Relaxed structures from a DFT study of the reaction H2* → 2 H* on Al-terminated θ-CuAl2(001) precovered with 2.7 (Cp) per nm²

They can include metastable forms and reference structures, such as a clean host or a free molecule. Learned potentials proposed many of the starting structures, and made any amorphous part.

A slab (Al80C25Cu30H25), relaxed in rev-vdW-DF2 with the first 60 atoms held:
160
Lattice="13.5152 0 0 0 13.5152 0 0 0 25" pbc="T T F"
Al 2.275 0.068 6
Al 5.474 0.428 6
Al 13.447 2.275 6
Al 3.131 2.635 6
Al 7.681 2.771 6
Al 10.88 3.131 6
Al 5.338 4.978 6
Al 8.537 5.338 6
Al 13.087 5.474 6
Al 2.771 5.834 6
Al 10.744 7.681 6
Al 0.428 8.041 6
Al 4.978 8.177 6
Al 8.177 8.537 6
Al 2.635 10.384 6
Al 5.834 10.744 6
Al 10.384 10.88 6
Al 0.068 11.24 6
Al 8.041 13.087 6
Al 11.24 13.447 6
Cu 0 0 7.218
Cu 9.461 1.352 7.218
Cu 5.406 2.703 7.218
Cu 1.352 4.055 7.218
Cu 10.812 5.406 7.218
Cu 6.758 6.758 7.218
Cu 2.703 8.109 7.218
Cu 12.164 9.461 7.218
Cu 8.109 10.812 7.218
Cu 4.055 12.164 7.218
Al 3.987 0.924 8.435
Al 7.186 1.284 8.435
Al 11.736 1.419 8.435
Al 1.419 1.779 8.435
Al 9.393 3.627 8.435
Al 12.591 3.987 8.435
Al 3.627 4.122 8.435
Al 6.826 4.482 8.435
Al 1.284 6.33 8.435
Al 4.482 6.69 8.435
Al 9.033 6.826 8.435
Al 12.232 7.186 8.435
Al 6.69 9.033 8.435
Al 9.889 9.393 8.435
Al 0.924 9.529 8.435
Al 4.122 9.889 8.435
Al 12.096 11.736 8.435
Al 1.779 12.096 8.435
Al 6.33 12.232 8.435
Al 9.529 12.591 8.435
Cu 0 0 9.653
Cu 9.461 1.352 9.653
Cu 5.406 2.703 9.653
Cu 1.352 4.055 9.653
Cu 10.812 5.406 9.653
Cu 6.758 6.758 9.653
Cu 2.703 8.109 9.653
Cu 12.164 9.461 9.653
Cu 8.109 10.812 9.653
Cu 4.055 12.164 9.653
Al 5.474 0.403 10.785
Al 13.435 2.252 10.796
Al 10.88 3.106 10.785
Al 5.326 4.956 10.796
Al 2.771 5.809 10.785
Al 10.732 7.659 10.795
Al 8.177 8.512 10.785
Al 2.623 10.362 10.796
Al 0.068 11.215 10.785
Al 8.029 13.065 10.796
Al 2.268 0.097 10.887
Al 3.116 2.623 10.927
Al 7.675 2.801 10.887
Al 8.521 5.327 10.928
Al 13.081 5.504 10.887
Al 0.413 8.029 10.927
Al 4.972 8.207 10.887
Al 5.819 10.733 10.928
Al 10.378 10.91 10.887
Al 11.225 13.436 10.928
Cu 9.419 1.317 12.08
Cu 1.309 4.02 12.08
Cu 6.716 6.724 12.081
Cu 12.122 9.426 12.079
Cu 4.013 12.13 12.08
Cu 13.481 0 12.153
Cu 5.371 2.704 12.153
Cu 10.777 5.406 12.153
Cu 2.668 8.109 12.153
Cu 8.075 10.813 12.153
Al 7.08 1.072 13.002
Al 12.486 3.774 13.002
Al 4.377 6.478 13.003
Al 9.784 9.18 13.001
Al 1.674 11.882 13.002
Al 4.199 0.783 13.215
Al 9.606 3.485 13.215
Al 1.498 6.188 13.215
Al 6.908 8.891 13.219
Al 12.308 11.594 13.214
Al 11.604 1.238 13.43
Al 0.995 1.889 13.368
Al 3.494 3.943 13.428
Al 6.402 4.593 13.369
Al 8.901 6.645 13.43
Al 11.808 7.295 13.367
Al 0.792 9.348 13.428
Al 3.701 9.996 13.366
Al 6.197 12.053 13.428
Al 9.103 12.702 13.369
C 2.146 1.881 15.038
C 7.553 4.582 15.039
C 12.959 7.285 15.038
C 4.851 9.989 15.038
C 10.255 12.69 15.039
C 3.326 0.887 15.079
C 8.732 3.586 15.079
C 0.623 6.289 15.078
C 6.036 8.999 15.083
C 11.432 11.692 15.077
C 10.981 0.515 15.279
H 8.457 2.546 15.321
C 2.869 3.224 15.277
H 0.347 5.25 15.321
C 8.278 5.923 15.279
H 5.764 7.96 15.329
C 0.167 8.627 15.277
H 11.155 10.653 15.318
C 5.568 11.335 15.276
H 3.05 13.362 15.322
H 10.351 1.318 15.689
H 2.236 4.026 15.685
H 7.647 6.726 15.688
H 13.051 9.429 15.685
H 4.932 12.135 15.681
H 1.483 1.665 15.906
H 6.891 4.365 15.907
H 12.295 7.069 15.906
H 4.188 9.771 15.905
H 9.592 12.473 15.907
C 4.326 1.534 15.957
C 9.733 4.232 15.958
C 1.623 6.935 15.958
C 7.032 9.653 15.962
C 12.434 12.336 15.957
C 12.173 0.152 16.068
C 4.061 2.865 16.067
C 9.47 5.563 16.068
C 1.36 8.266 16.067
C 6.761 10.982 16.069
H 5.201 1.027 16.369
H 10.608 3.723 16.369
H 2.498 6.427 16.37
H 7.909 9.15 16.376
H 13.308 11.825 16.368
H 12.798 0.873 16.599
H 4.684 3.588 16.597
H 10.094 6.285 16.599
H 1.983 8.989 16.598
H 7.379 11.71 16.599
